Relaxed structures from a DFT study of the Σ3 (111) twin boundary in B20 CoSi

They can include metastable forms and reference structures, such as a clean host or a free molecule. Learned potentials proposed many of the starting structures, and made any amorphous part.

One form of the boundary (38 Co and 38 Si atoms), relaxed in r2SCAN:
76
Lattice="6.1976 0 0 3.0988 5.3673 0 0 0 24.8882" pbc="T T T"
Co 5.172 0.951 0.788
Co 7.377 2.497 0.755
Co 4.521 5.185 0.778
Si 3.039 1.423 1.539
Si 5.178 3.106 1.548
Si 2.649 4.111 1.546
Co 6.723 4.666 2.234
Si 6.728 1.094 2.483
Co 4.523 1.608 3.309
Co 2.074 2.735 3.308
Co 4.274 4.295 3.318
Si 2.653 0.53 4.055
Si 6.142 3.222 4.063
Si 8.279 4.895 4.071
Co 6.714 1.103 4.762
Si 3.621 2.893 5.084
Co 4.267 0.732 5.816
Co 7.645 3.425 5.822
Co 5.153 4.545 5.837
Si 2.149 1.393 6.528
Si 5.67 2.388 6.544
Si 3.069 4.878 6.722
Si 6.871 4.699 7.703
Co 5.091 1.044 8.249
Co 7.309 2.48 8.229
Co 4.896 3.763 8.284
Si 3.244 2.16 8.945
Si 1.068 0.384 8.964
Co 2.56 4.242 9.583
Si 5.722 2.502 9.931
Co 4.145 0.846 10.709
Co 1.707 1.971 10.682
Co 4.967 4.629 10.745
Si 6.229 0.357 11.438
Si 7.205 4.056 11.385
Si 3.551 3.03 11.463
Co 5.68 2.477 12.206
Si 2.583 0.692 12.389
Co 4.775 0.183 13.222
Co 1.919 2.87 13.2
Co 4.124 4.416 13.232
Si 6.647 1.256 13.99
Si 4.119 2.261 13.992
Si 6.257 3.944 13.983
Co 2.573 0.701 14.679
Si 2.568 4.274 14.927
Co 5.023 1.072 15.762
Co 7.223 2.632 15.752
Co 4.773 3.759 15.753
Si 1.018 0.472 16.515
Si 3.155 2.145 16.507
Si 6.643 4.837 16.499
Co 2.582 4.264 17.206
Si 5.676 2.474 17.528
Co 4.144 0.822 18.281
Co 1.651 1.942 18.266
Co 5.029 4.636 18.26
Si 3.627 2.979 18.989
Si 7.147 3.975 18.972
Si 6.228 0.489 19.166
Si 2.425 0.668 20.147
Co 4.4 1.605 20.728
Co 1.988 2.888 20.674
Co 4.206 4.323 20.693
Si 6.052 3.207 21.389
Si 8.229 4.983 21.409
Co 6.736 1.125 22.027
Si 3.574 2.865 22.375
Co 7.59 3.397 23.126
Co 4.329 0.739 23.189
Co 5.152 4.522 23.153
Si 2.092 1.311 23.829
Si 5.746 2.338 23.907
Si 3.067 5.01 23.882
Co 3.617 2.89 24.65
Si 6.714 4.676 24.833

One form of the boundary (76 Co and 76 Si atoms), relaxed in r2SCAN:
152
Lattice="6.1976 0 0 0 10.7346 0 0 0 24.9196" pbc="T T T"
Si 1.329 0.217 0.371
Si 3.461 1.901 0.366
Si 0.944 2.906 0.368
Si 4.434 5.58 0.364
Si 0.368 7.259 0.361
Si 4.036 8.268 0.368
Co 1.911 8.831 1.048
Co 5.014 3.464 1.053
Si 1.905 5.251 1.298
Si 5.008 10.623 1.299
Co 2.811 0.405 2.119
Co 0.366 1.532 2.145
Co 2.565 3.089 2.133
Co 5.91 5.772 2.131
Co 3.454 6.887 2.126
Co 5.662 8.457 2.12
Si 4.44 2.012 2.886
Si 0.356 3.682 2.893
Si 4.041 4.699 2.894
Si 1.326 7.388 2.894
Si 3.447 9.04 2.878
Si 0.94 10.063 2.909
Co 1.906 5.24 3.572
Co 4.995 10.603 3.55
Si 1.91 1.661 3.912
Si 5.006 7.041 3.909
Co 3.458 3.311 4.637
Co 5.648 4.899 4.645
Co 2.824 7.494 4.613
Co 0.298 8.704 4.621
Co 2.565 10.279 4.588
Co 5.927 2.129 4.675
Si 3.956 1.13 5.34
Si 1.311 3.687 5.367
Si 0.844 6.586 5.389
Si 4.363 9.053 5.367
Si 3.55 5.558 5.516
Si 0.612 0.13 5.664
Si 4.899 3.58 6.501
Co 0.395 5.068 7.05
Co 3.434 10.454 7.05
Co 0.486 2.344 7.121
Co 2.758 3.874 7.069
Co 3.559 7.727 7.093
Co 5.82 9.224 7.095
Si 5.75 7.058 7.74
Si 1.742 8.821 7.662
Si 5.273 0.744 7.776
Si 2.699 1.739 7.775
Si 2.238 6.048 7.773
Co 1.194 0.148 8.442
Co 4.32 5.453 8.423
Si 1.155 3.709 8.757
Si 4.275 9.097 8.755
Co 3.615 0.509 9.526
Co 3.373 3.183 9.542
Co 0.516 5.873 9.504
Co 2.754 7.404 9.541
Co 0.306 8.568 9.516
Co 5.876 2.005 9.571
Si 5.261 4.229 10.219
Si 1.777 1.591 10.306
Si 2.747 5.245 10.263
Si 4.867 6.943 10.278
Si 2.163 9.622 10.279
Si 5.838 10.618 10.296
Co 1.19 3.706 11.035
Co 4.29 9.064 11.026
Si 4.287 1.918 11.224
Si 1.185 7.271 11.223
Co 2.738 0.257 12.049
Co 5.829 5.622 12.029
Co 3.387 6.753 12.048
Co 0.29 1.392 12.069
Co 3.629 4.073 12.05
Co 0.537 9.431 12.056
Si 2.162 2.466 12.828
Si 5.829 3.475 12.82
Si 1.764 5.155 12.824
Si 5.253 7.828 12.828
Si 2.737 8.834 12.825
Si 4.869 10.518 12.83
Co 4.287 1.904 13.508
Co 1.183 7.271 13.512
Si 1.189 0.112 13.759
Si 4.292 5.483 13.758
Co 0.536 2.278 14.58
Co 2.744 3.847 14.586
Co 0.287 4.962 14.591
Co 3.633 7.646 14.592
Co 5.831 9.203 14.604
Co 3.386 10.329 14.579
Si 2.751 1.695 15.338
Si 1.758 8.723 15.346
Si 5.258 0.672 15.369
Si 4.872 3.346 15.354
Si 2.156 6.036 15.354
Si 5.842 7.053 15.353
Co 1.202 0.132 16.01
Co 4.292 5.495 16.032
Si 1.191 3.693 16.368
Si 4.288 9.074 16.371
Co 3.632 0.455 17.047
Co 5.9 2.031 17.081
Co 3.373 3.241 17.073
Co 0.549 5.836 17.105
Co 2.74 7.424 17.096
Co 0.27 8.605 17.135
Si 1.834 1.682 17.827
Si 5.353 4.149 17.849
Si 4.887 7.047 17.827
Si 2.242 9.604 17.8
Si 2.648 5.176 17.976
Si 5.585 10.604 18.124
Si 1.299 7.155 18.961
Co 2.764 0.281 19.51
Co 5.803 5.666 19.509
Co 3.44 6.86 19.529
Co 0.377 1.511 19.555
Co 2.638 3.008 19.553
Co 5.711 8.39 19.58
Si 4.456 1.913 20.122
Si 0.448 3.677 20.2
Si 3.959 4.687 20.233
Si 3.499 8.996 20.235
Si 0.925 9.991 20.235
Co 1.878 5.281 20.883
Co 5.003 10.587 20.902
Si 1.922 1.638 21.215
Si 5.042 7.025 21.217
Co 5.892 2.166 21.976
Co 3.444 3.33 22
Co 5.682 4.861 21.964
Co 2.825 7.552 22.002
Co 0.322 8.73 22.031
Co 2.583 10.226 21.985
Si 4.035 1.113 22.739
Si 1.331 3.792 22.738
Si 3.45 5.49 22.723
Si 0.936 6.506 22.678
Si 0.36 0.116 22.756
Si 4.421 9.143 22.765
Co 1.908 1.671 23.486
Co 5.007 7.028 23.494
Si 5.013 3.463 23.683
Si 1.91 8.816 23.684
Co 5.661 1.303 24.516
Co 2.81 3.981 24.508
Co 0.368 5.113 24.489
Co 2.568 6.661 24.51
Co 5.908 9.343 24.529
Co 3.46 10.477 24.509

One form of the boundary (76 Co and 76 Si atoms), relaxed in r2SCAN:
152
Lattice="6.1976 0 0 0 10.7346 0 0 0 24.9194" pbc="T T T"
Co 5.133 0.941 0.785
Co 1.139 2.501 0.785
Co 4.493 5.179 0.786
Co 2.045 6.317 0.792
Co 4.25 7.861 0.754
Co 1.388 10.551 0.782
Si 6.109 6.786 1.544
Si 3.006 1.421 1.562
Si 5.14 3.101 1.563
Si 2.621 4.108 1.563
Si 2.047 8.47 1.554
Si 5.714 9.474 1.551
Co 0.497 4.664 2.245
Co 3.588 10.03 2.237
Si 0.492 1.09 2.491
Si 3.598 6.457 2.488
Co 4.489 1.603 3.319
Co 2.05 2.733 3.328
Co 4.246 4.289 3.336
Co 1.394 6.972 3.314
Co 5.132 8.095 3.3
Co 1.133 9.663 3.315
Si 2.623 0.515 4.095
Si 6.118 3.223 4.08
Si 2.054 4.89 4.089
Si 5.73 5.894 4.066
Si 2.995 8.593 4.073
Si 5.137 10.254 4.092
Co 0.477 1.105 4.747
Co 3.593 6.463 4.76
Si 3.597 2.88 5.11
Si 0.478 8.25 5.088
Co 4.26 0.75 5.805
Co 1.434 3.403 5.841
Co 1.166 6.099 5.83
Co 4.506 8.737 5.77
Co 1.914 9.902 5.821
Co 5.14 4.55 5.851
Si 5.234 6.765 6.534
Si 2.149 1.331 6.575
Si 5.646 2.381 6.555
Si 2.552 7.809 6.561
Si 3.059 4.872 6.734
Si 5.996 10.173 6.789
Si 0.67 4.715 7.696
Co 1.089 2.496 8.242
Co 4.242 7.898 8.24
Co 5.056 1.066 8.285
Co 4.891 3.791 8.299
Co 2.005 6.424 8.257
Co 1.812 9.138 8.296
Si 1.036 0.406 8.945
Si 3.231 2.225 8.929
Si 3.664 10.168 8.867
Si 4.19 5.795 8.977
Si 0.164 7.527 8.963
Co 2.577 4.279 9.6
Co 5.722 9.614 9.649
Si 5.732 2.53 9.944
Si 2.642 7.829 9.948
Co 4.174 0.82 10.712
Co 1.725 1.989 10.691
Co 1.064 6.219 10.728
Co 4.836 7.343 10.718
Co 1.945 10.014 10.73
Co 4.987 4.645 10.759
Si 1.027 4.065 11.407
Si 0.093 0.373 11.472
Si 3.572 3.041 11.474
Si 3.155 5.729 11.468
Si 0.498 8.404 11.491
Si 4.16 9.414 11.472
Co 5.701 2.483 12.216
Co 2.619 7.854 12.225
Si 2.613 0.705 12.412
Si 5.71 6.062 12.417
Co 4.81 0.183 13.242
Co 1.948 2.874 13.214
Co 1.705 5.556 13.246
Co 5.059 8.233 13.245
Co 1.064 9.793 13.244
Co 4.153 4.418 13.252
Si 0.484 1.261 14.011
Si 4.151 2.265 14.013
Si 0.088 3.948 14.004
Si 3.576 6.627 14.023
Si 1.058 7.634 14.023
Si 3.192 9.314 14.021
Co 2.609 0.704 14.696
Co 5.701 6.071 14.705
Si 2.6 4.278 14.948
Si 5.705 9.645 14.951
Co 5.065 1.072 15.775
Co 1.065 2.64 15.76
Co 4.804 3.763 15.773
Co 1.952 6.445 15.796
Co 4.147 8.001 15.788
Co 1.708 9.131 15.778
Si 3.203 2.141 16.533
Si 0.467 4.84 16.526
Si 4.144 5.845 16.548
Si 0.079 7.511 16.54
Si 1.06 0.481 16.552
Si 3.574 10.219 16.555
Co 2.604 4.271 17.22
Co 5.721 9.63 17.207
Si 5.719 2.484 17.547
Si 2.6 7.854 17.569
Co 1.692 1.998 18.23
Co 4.284 0.833 18.28
Co 5.032 4.635 18.29
Co 1.057 6.185 18.311
Co 4.764 7.331 18.3
Co 1.938 9.985 18.265
Si 3.646 2.925 19.02
Si 0.964 3.97 18.994
Si 0.551 8.353 19.014
Si 4.049 9.403 19.034
Si 0.202 0.562 19.249
Si 3.139 5.862 19.194
Si 5.528 6.02 20.156
Co 1.956 2.837 20.699
Co 4.192 4.31 20.717
Co 5.109 8.238 20.701
Co 1.142 9.668 20.745
Co 4.385 1.596 20.755
Co 1.306 6.943 20.759
Si 2.533 0.567 21.327
Si 6.034 3.208 21.422
Si 2.008 4.939 21.437
Si 2.966 8.51 21.388
Si 5.161 10.329 21.404
Co 0.475 1.121 22.109
Co 3.62 6.456 22.06
Si 3.556 2.905 22.408
Si 0.466 8.205 22.403
Co 4.253 0.72 23.19
Co 1.361 3.391 23.178
Co 5.134 4.516 23.188
Co 1.211 6.09 23.219
Co 4.472 8.745 23.151
Co 2.024 9.915 23.171
Si 2.038 1.32 23.932
Si 3.043 5.006 23.927
Si 5.17 6.669 23.866
Si 2.626 7.694 23.934
Si 6.105 10.362 23.932
Si 5.699 2.33 23.95
Co 3.578 2.881 24.685
Co 0.497 8.252 24.675
Si 0.488 4.673 24.876
Si 3.585 10.03 24.871

One form of the boundary (38 Co and 38 Si atoms), relaxed in r2SCAN:
76
Lattice="6.1976 0 0 3.0988 5.3673 0 0 0 24.9242" pbc="T T T"
Co 3.551 2.858 0.187
Si 6.65 4.642 0.391
Co 5.1 0.923 1.217
Co 7.302 2.48 1.211
Co 4.451 5.161 1.218
Si 2.972 1.398 1.994
Si 5.101 3.08 1.996
Si 2.581 4.086 1.996
Co 6.652 4.642 2.675
Si 6.653 1.069 2.921
Co 2.007 2.709 3.75
Co 4.453 1.582 3.753
Co 4.197 4.273 3.761
Si 2.599 0.493 4.538
Si 6.065 3.213 4.518
Si 8.206 4.862 4.545
Co 6.647 1.085 5.165
Si 3.548 2.847 5.54
Co 7.589 3.32 6.213
Co 4.26 0.73 6.253
Co 4.976 4.519 6.255
Si 2.131 1.308 7.005
Si 5.618 2.426 6.99
Si 2.859 4.743 7.292
Co 5.072 1.096 8.72
Co 7.326 2.563 8.657
Co 4.908 3.818 8.722
Si 6.772 4.836 9.293
Si 1.066 0.47 9.381
Si 3.256 2.241 9.362
Co 2.642 4.299 10.072
Si 5.758 2.51 10.376
Co 4.197 0.843 11.149
Co 1.761 2.013 11.14
Co 5.07 4.676 11.162
Si 6.32 0.393 11.913
Si 3.622 3.065 11.916
Si 7.285 4.074 11.906
Co 5.745 2.509 12.649
Si 2.646 0.725 12.854
Co 4.845 0.207 13.68
Co 1.994 2.888 13.673
Co 4.196 4.444 13.679
Si 6.716 1.281 14.458
Si 4.195 2.287 14.458
Si 6.324 3.969 14.456
Co 2.644 0.725 15.138
Si 2.643 4.299 15.383
Co 5.1 1.094 16.223
Co 7.29 2.659 16.212
Co 4.843 3.786 16.216
Si 1.09 0.505 17.007
Si 3.232 2.154 16.98
Si 6.698 4.875 17
Co 2.649 4.282 17.627
Si 5.748 2.52 18.002
Co 4.32 0.849 18.717
Co 1.707 2.048 18.675
Co 5.036 4.637 18.715
Si 3.678 2.941 19.452
Si 7.165 4.059 19.467
Si 6.437 0.624 19.754
Co 1.97 2.805 21.119
Co 4.388 1.549 21.185
Co 4.225 4.271 21.182
Si 2.524 0.532 21.755
Si 6.041 3.127 21.824
Si 8.23 4.897 21.843
Co 6.654 1.068 22.534
Si 3.538 2.857 22.838
Co 4.227 0.691 23.624
Co 7.535 3.355 23.602
Co 5.099 4.524 23.611
Si 2.012 1.293 24.368
Si 5.674 2.302 24.378
Si 2.976 4.974 24.376

One form of the boundary (40 Co and 40 Si atoms), relaxed in r2SCAN:
80
Lattice="6.1976 0 0 3.0988 5.3673 0 0 0 25.8405" pbc="T T T"
Si 3.84 4.492 0.084
Co 2.283 0.763 0.875
Co 4.485 2.335 0.873
Co 7.844 5.007 0.892
Si 5.969 3.943 1.647
Si 6.355 1.234 1.65
Si 2.296 2.933 1.657
Co 3.857 4.489 2.401
Si 3.829 0.911 2.558
Co 1.629 1.407 3.392
Co 5.399 2.57 3.367
Co 7.647 4.12 3.486
Si 3.304 3.046 4.2
Si 5.967 0.359 4.338
Si 5.448 4.696 4.301
Co 3.86 0.987 4.744
Si 6.908 2.619 4.97
Co 1.441 0.5 6.083
Co 4.705 3.17 6.065
Co 6.987 4.468 6.295
Si 3.398 1.416 6.945
Si 2.948 4.245 6.908
Si 6.904 2.436 7.211
Co 5.448 0.876 7.743
Si 5.414 4.487 7.909
Co 1.747 1.225 8.742
Co 3.912 2.829 8.689
Co 7.657 3.928 8.772
Si 3.915 0.657 9.507
Si 3.33 5.007 9.509
Si 6.029 2.319 9.554
Co 5.456 4.451 10.219
Si 2.371 2.66 10.454
Co 0.808 1.021 11.279
Co 4.546 2.141 11.279
Co 7.909 4.825 11.277
Si 2.937 0.538 12.037
Si 6.427 3.222 12.041
Si 3.905 4.229 12.039
Co 2.358 2.661 12.751
Si 5.457 0.875 13.004
Co 1.452 0.361 13.813
Co 4.812 3.032 13.793
Co 7.013 4.604 13.795
Si 3.327 1.424 14.568
Si 7 2.434 14.577
Si 2.941 4.134 14.57
Co 5.439 0.878 15.321
Si 5.467 4.456 15.479
Co 3.897 2.797 16.287
Co 7.667 3.96 16.312
Co 1.649 1.247 16.406
Si 5.992 2.322 17.121
Si 3.849 0.671 17.221
Si 3.33 5.008 17.258
Co 5.437 4.38 17.664
Si 2.389 2.748 17.891
Co 4.592 2.198 18.985
Co 7.856 4.867 19.003
Co 2.309 0.899 19.215
Si 6.348 1.122 19.828
Si 5.898 3.952 19.865
Si 2.392 2.932 20.131
Co 3.848 4.491 20.664
Si 3.883 0.881 20.829
Co 5.385 2.539 21.609
Co 1.64 1.439 21.692
Co 7.549 4.143 21.662
Si 5.967 0.36 22.43
Si 5.382 4.711 22.427
Si 3.267 3.049 22.474
Co 3.84 0.916 23.139
Si 6.925 2.707 23.375
Co 1.387 0.542 24.197
Co 4.75 3.226 24.2
Co 8.489 4.346 24.199
Si 5.392 1.139 24.959
Si 2.869 2.145 24.961
Si 6.359 4.83 24.958
Co 6.939 2.706 25.671

The boundary's supercell (114 Co and 114 Si atoms), relaxed in r2SCAN:
228
Lattice="9.2964 5.3673 0 -9.2964 5.3673 0 0 0 24.8882" pbc="T T T"
Co -1.026 0.951 0.787
Co 1.18 2.497 0.754
Co -7.874 5.184 0.777
Co -1.676 5.184 0.776
Co 4.521 5.184 0.777
Co -4.124 6.319 0.787
Co 2.073 6.319 0.787
Co -1.919 7.864 0.754
Co 4.278 7.864 0.754
Si -1.02 3.106 1.547
Si 5.178 3.106 1.547
Si -3.549 4.111 1.545
Si 2.649 4.111 1.545
Si -6.257 6.79 1.538
Si -0.059 6.79 1.538
Si 6.138 6.79 1.538
Si 2.079 8.473 1.547
Si -0.45 9.479 1.545
Co -5.672 4.666 2.233
Co 0.526 4.666 2.233
Co 6.723 4.666 2.233
Si 0.531 1.094 2.482
Si -2.568 6.461 2.482
Si 3.629 6.461 2.482
Co -1.674 1.608 3.308
Co -4.124 2.735 3.307
Co 2.074 2.735 3.307
Co -1.924 4.295 3.317
Co 4.274 4.295 3.317
Co -4.773 6.975 3.308
Co 1.425 6.975 3.308
Co -1.025 8.102 3.307
Co 1.175 9.662 3.317
Si -0.056 3.222 4.062
Si -4.116 4.895 4.07
Si 2.081 4.895 4.07
Si 8.279 4.895 4.07
Si -6.643 5.898 4.054
Si -0.445 5.897 4.054
Si 5.752 5.897 4.054
Si -3.155 8.589 4.062
Si 3.043 8.589 4.061
Co 0.517 1.103 4.761
Co -2.582 6.471 4.76
Co 3.616 6.471 4.76
Si -2.577 2.893 5.083
Si 3.621 2.893 5.083
Si 0.522 8.26 5.083
Co -4.75 3.425 5.821
Co 1.448 3.425 5.821
Co -7.242 4.545 5.836
Co -1.045 4.545 5.836
Co 5.153 4.545 5.836
Co -5.029 6.099 5.815
Co 1.169 6.099 5.815
Co 7.366 6.099 5.815
Co -1.651 8.792 5.821
Si 2.149 1.392 6.527
Si -0.528 2.388 6.543
Si -0.95 6.759 6.527
Si 5.248 6.759 6.527
Si -3.627 7.755 6.543
Si 2.571 7.755 6.543
Si -3.128 4.876 6.722
Si 3.069 4.876 6.722
Si -0.03 10.243 6.722
Si -5.524 4.699 7.701
Si 0.674 4.699 7.701
Si 6.871 4.699 7.701
Co -1.107 1.044 8.248
Co 1.111 2.479 8.229
Co -4.206 6.411 8.248
Co 1.992 6.411 8.248
Co -1.988 7.847 8.229
Co 4.209 7.847 8.229
Co -1.302 3.763 8.282
Co 4.896 3.763 8.282
Co 1.797 9.13 8.282
Si -2.953 2.16 8.944
Si 3.244 2.161 8.944
Si 0.146 7.528 8.944
Si -8.229 5.752 8.964
Si -2.031 5.752 8.964
Si 4.167 5.752 8.964
Co -3.638 4.242 9.582
Co 2.559 4.243 9.581
Co -0.539 9.61 9.582
Si -0.476 2.502 9.93
Si -3.575 7.869 9.929
Si 2.623 7.869 9.929
Co 1.706 1.971 10.681
Co -7.428 4.628 10.744
Co -1.231 4.628 10.744
Co 4.967 4.628 10.744
Co -5.152 6.213 10.707
Co 1.045 6.213 10.707
Co 7.243 6.213 10.707
Co -1.392 7.338 10.681
Co 4.805 7.338 10.681
Si 0.031 0.357 11.437
Si -5.191 4.056 11.383
Si 1.007 4.056 11.383
Si -3.068 5.724 11.437
Si 3.13 5.725 11.437
Si -2.092 9.424 11.383
Si -2.647 3.029 11.462
Si 3.551 3.03 11.462
Si 0.452 8.397 11.462
Co -0.518 2.477 12.205
Co -3.617 7.844 12.205
Co 2.581 7.844 12.205
Si -6.714 6.059 12.388
Si -0.516 6.059 12.388
Si 5.681 6.059 12.388
Co -4.278 2.87 13.198
Co 1.919 2.87 13.198
Co -2.073 4.416 13.231
Co 4.124 4.416 13.231
Co -4.521 5.55 13.221
Co 1.676 5.55 13.221
Co 7.874 5.55 13.221
Co -1.18 8.238 13.198
Co 1.026 9.783 13.231
Si 0.45 1.256 13.989
Si -2.079 2.261 13.992
Si -6.138 3.944 13.982
Si 0.059 3.944 13.982
Si 6.257 3.944 13.982
Si -2.649 6.623 13.989
Si 3.549 6.623 13.989
Si -5.178 7.629 13.991
Si 1.02 7.629 13.992
Co -6.723 6.068 14.678
Co -0.526 6.068 14.678
Co 5.672 6.068 14.678
Si -3.629 4.274 14.926
Si 2.568 4.274 14.926
Si -0.531 9.641 14.926
Co -1.175 1.072 15.761
Co 1.025 2.632 15.751
Co -1.425 3.76 15.752
Co 4.773 3.76 15.752
Co -4.274 6.44 15.761
Co 1.924 6.44 15.761
Co -2.074 8 15.751
Co 4.124 7.999 15.751
Co 1.674 9.127 15.752
Si -3.043 2.145 16.506
Si 3.155 2.145 16.506
Si -5.752 4.837 16.498
Si 0.445 4.837 16.498
Si 6.643 4.837 16.498
Si -8.279 5.84 16.514
Si -2.081 5.839 16.514
Si 4.116 5.839 16.514
Si 0.056 7.513 16.506
Co -3.616 4.264 17.205
Co 2.582 4.264 17.205
Co -0.517 9.631 17.205
Si -0.522 2.474 17.527
Si -3.621 7.842 17.527
Si 2.577 7.842 17.527
Co 1.651 1.942 18.265
Co -7.366 4.636 18.259
Co -1.169 4.636 18.259
Co 5.029 4.636 18.259
Co -5.153 6.19 18.28
Co 1.045 6.19 18.28
Co 7.242 6.19 18.28
Co -1.448 7.31 18.265
Co 4.75 7.31 18.265
Si -2.571 2.98 18.987
Si 3.627 2.98 18.987
Si -5.248 3.975 18.971
Si 0.95 3.975 18.971
Si 0.528 8.347 18.987
Si -2.149 9.342 18.971
Si 0.03 0.491 19.166
Si -3.069 5.859 19.167
Si 3.128 5.859 19.166
Si -6.871 6.036 20.145
Si -0.674 6.036 20.145
Si 5.524 6.036 20.145
Co -1.797 1.605 20.726
Co -4.209 2.888 20.673
Co 1.988 2.888 20.673
Co -1.992 4.323 20.693
Co 4.206 4.323 20.692
Co -4.896 6.972 20.726
Co 1.302 6.972 20.726
Co -1.111 8.255 20.673
Co 1.107 9.691 20.692
Si -0.146 3.207 21.388
Si -4.167 4.983 21.408
Si 2.031 4.983 21.408
Si 8.229 4.983 21.408
Si -3.244 8.574 21.388
Si 2.953 8.574 21.388
Co 0.539 1.125 22.026
Co -2.559 6.492 22.025
Co 3.638 6.492 22.026
Si -2.623 2.865 22.374
Si 3.575 2.865 22.373
Si 0.476 8.233 22.374
Co -4.805 3.397 23.125
Co 1.392 3.397 23.125
Co -1.706 8.764 23.125
Co -7.243 4.521 23.152
Co -1.045 4.522 23.151
Co 5.152 4.521 23.152
Co -4.967 6.106 23.188
Co 1.231 6.106 23.188
Co 7.428 6.106 23.188
Si 2.092 1.311 23.827
Si -1.007 6.678 23.827
Si 5.191 6.678 23.828
Si -0.452 2.338 23.906
Si -3.13 5.01 23.881
Si 3.068 5.01 23.881
Si -3.551 7.705 23.906
Si 2.647 7.705 23.906
Si -0.031 10.377 23.881
Co -2.581 2.89 24.649
Co 3.617 2.89 24.649
Co 0.518 8.258 24.649
Si -5.681 4.676 24.832
Si 0.516 4.676 24.832
Si 6.714 4.676 24.832

The cleaved cell (38 Co and 38 Si atoms, net moment 1.5 μB), relaxed in r2SCAN with forces of up to 0.22 eV/Å left:
76
Lattice="6.1976 0 0 3.0988 5.3673 0 0 0 37.8882" pbc="T T F"
Co 5.059 1.128 7.361
Co 7.177 2.636 7.36
Co 4.812 3.716 7.361
Si 1.035 0.447 7.851
Si 3.136 2.175 7.851
Si 6.68 4.859 7.851
Co 2.584 4.283 8.667
Si 5.683 2.493 8.995
Co 4.112 0.812 9.757
Co 1.727 1.974 9.757
Co 5.012 4.695 9.757
Si 6.249 0.372 10.481
Si 3.561 3.063 10.48
Si 7.237 4.045 10.481
Co 5.683 2.493 11.245
Si 2.584 0.705 11.467
Co 4.786 0.188 12.28
Co 1.929 2.869 12.28
Co 4.135 4.423 12.279
Si 6.657 1.258 13.041
Si 4.128 2.267 13.038
Si 6.263 3.955 13.038
Co 2.583 0.706 13.76
Si 2.583 4.283 13.971
Co 5.046 1.097 14.839
Co 7.211 2.638 14.835
Co 4.793 3.747 14.833
Si 1.035 0.478 15.588
Si 3.163 2.139 15.576
Si 6.646 4.853 15.573
Co 2.589 4.265 16.241
Si 5.686 2.482 16.62
Co 1.665 1.961 17.336
Co 5.017 4.645 17.335
Co 4.17 0.819 17.353
Si 3.641 2.974 18.065
Si 7.151 3.988 18.056
Si 6.243 0.545 18.31
Si 2.454 0.664 19.218
Co 2.007 2.88 19.739
Co 4.427 1.608 19.809
Co 4.219 4.319 19.772
Si 6.07 3.204 20.451
Si 8.229 4.969 20.486
Co 6.752 1.11 21.113
Si 3.576 2.866 21.441
Co 7.576 3.401 22.215
Co 4.335 0.717 22.292
Co 5.175 4.53 22.251
Si 2.102 1.314 22.925
Si 5.765 2.321 23.003
Si 3.079 5 22.971
Co 3.647 2.881 23.716
Si 6.731 4.663 23.951
Co 7.397 2.486 24.744
Co 5.174 0.942 24.771
Co 4.533 5.153 24.757
Si 3.052 1.405 25.529
Si 5.201 3.093 25.536
Si 2.659 4.095 25.534
Co 6.739 4.652 26.26
Si 6.744 1.076 26.436
Co 4.527 1.615 27.319
Co 2.118 2.717 27.321
Co 4.276 4.257 27.322
Si 2.688 0.503 28.091
Si 6.161 3.223 28.093
Si 8.267 4.866 28.093
Co 6.737 1.075 28.663
Si 3.637 2.866 29.159
Co 4.349 0.774 29.816
Co 7.667 3.297 29.821
Co 5.095 4.527 29.819
Si 2.204 1.308 30.526
Si 5.703 2.402 30.527
Si 3.006 4.886 30.528

One form of the boundary (38 Co and 38 Si atoms, net moment 7.4 μB), relaxed in r2SCAN:
76
Lattice="6.1976 0 0 3.0988 5.3673 0 0 0 24.9446" pbc="T T T"
Co 5.164 0.954 0.789
Co 7.391 2.484 0.768
Co 4.511 5.157 0.78
Si 3.04 1.412 1.556
Si 5.188 3.095 1.564
Si 2.648 4.1 1.563
Co 6.726 4.656 2.249
Si 6.731 1.082 2.496
Co 4.53 1.593 3.318
Co 2.076 2.722 3.321
Co 4.275 4.286 3.323
Si 2.656 0.521 4.068
Si 6.142 3.215 4.078
Si 8.285 4.883 4.087
Co 6.714 1.097 4.774
Si 3.623 2.885 5.098
Co 4.277 0.725 5.826
Co 7.651 3.418 5.832
Co 5.151 4.539 5.846
Si 2.152 1.384 6.542
Si 5.671 2.385 6.554
Si 3.072 4.849 6.768
Si 6.863 4.699 7.704
Co 7.3 2.483 8.234
Co 5.089 1.047 8.265
Co 4.888 3.755 8.302
Si 3.238 2.162 8.941
Si 1.074 0.39 8.974
Co 2.556 4.253 9.612
Si 5.734 2.497 9.933
Co 4.132 0.833 10.747
Co 1.73 1.958 10.709
Co 4.974 4.645 10.788
Si 7.208 4.049 11.424
Si 6.229 0.362 11.467
Si 3.537 3.043 11.5
Co 5.654 2.485 12.205
Si 2.577 0.7 12.441
Co 1.906 2.883 13.24
Co 4.786 0.211 13.253
Co 4.132 4.414 13.262
Si 6.648 1.268 14.035
Si 4.108 2.272 14.036
Si 6.257 3.956 14.029
Co 2.57 0.712 14.721
Si 2.566 4.285 14.968
Co 5.021 1.081 15.795
Co 7.221 2.645 15.794
Co 4.767 3.774 15.79
Si 6.641 4.847 16.54
Si 1.012 0.484 16.559
Si 3.154 2.152 16.55
Co 2.582 4.27 17.247
Si 5.674 2.482 17.57
Co 4.146 0.828 18.318
Co 1.646 1.949 18.304
Co 5.02 4.642 18.298
Si 3.625 2.982 19.027
Si 7.144 3.983 19.014
Si 6.225 0.518 19.241
Si 2.434 0.668 20.176
Co 1.996 2.884 20.707
Co 4.208 4.321 20.738
Co 4.409 1.613 20.774
Si 6.059 3.205 21.413
Si 8.222 4.977 21.446
Co 6.741 1.115 22.085
Si 3.563 2.87 22.405
Co 7.566 3.409 23.181
Co 5.165 4.534 23.219
Co 4.322 0.722 23.26
Si 2.088 1.318 23.896
Si 3.068 5.005 23.939
Si 5.76 2.324 23.972
Co 3.643 2.882 24.677
Si 6.719 4.667 24.913
